Computed properties of Cs2Na2OAt2 (I4/mmm)

Cs2Na2OAt2 was modelled from Cs2Rb2OAt2 (I4/mmm; itself a constructed crystal) by replacing Rb by Na.

Method
The geometry is from r2SCAN (620 eV cutoff) under symmetry constraints. Values from the hybrid HSE06 and PBEsol follow a separate relaxation.

Computing times, on virtual CPUs of a shared AMD EPYC server
Method | k-points | One run
r2SCAN | 4×4×4 | 54 s on 1 CPU
PBEsol | 4×4×4 | 30 s on 1 CPU
r2SCAN+D3(BJ) | 4×4×4 | 31 s on 1 CPU
HSE06 | 3×3×3 | 42 s on 2 CPUs
PBE0 | 3×3×3 | 50 s on 2 CPUs
One run is the wall time to compute the 7-atom cell from scratch, at fixed geometry with those k-points, plus any analysis of its bands, orbitals and charges, which differs between methods. Semilocal runs correct the energies, forces and stresses of HSE06 and PBE0 for a coarse k-mesh, and a single run's time leaves them out.

Spin-orbit coupling splits the 6p bands of At by 2 eV or more, so the gaps, masses and densities of states of a method without it are rough. The HSE06 k-mesh is coarse, which can put its gap about 0.05 eV off.

Properties
Property | r2SCAN | HSE06 | PBEsol
Band gap (eV) | 1.62 | 2.36 | 1.23
Formation energy (eV/atom) | −1.455 | −1.379 | −1.271
Volume per atom (Å³) | 37.27 | 37.72 | 35.91
Bulk modulus (GPa) | n/a | 11 | 13
Harmonic-mean electron mass (m_e) | 0.278 | 0.281 | 0.246
Long-wavelength refractive index | 1.84 | n/a | n/a

In r2SCAN the gap is direct; the valence edge is mainly O p; the conduction edge is mainly Cs s. PBE0 typically makes a semiconductor's gap 0.5 eV too wide. The hybrid PBE0 in a DFT program disagrees on the band gap, giving 3.06 eV.

Stability
At 0 K, r2SCAN finds it unstable, with imaginary vibration at the zone centre (down to 87i cm⁻¹).

Structure
The crystal is tetragonal (I4/mmm). Its primitive cell in POSCAR format:
Cs2Na2OAt2
1.0
0 -5.2843 0
-5.2843 0 0
2.6422 -2.6422 -9.3419
O Na Cs At
1 2 2 2
Direct
0 0 0
0.5 0 0
0 0.5 0
0.1487 0.8513 0.7026
0.8513 0.1487 0.2974
0.3781 0.6219 0.2439
0.6219 0.3781 0.7561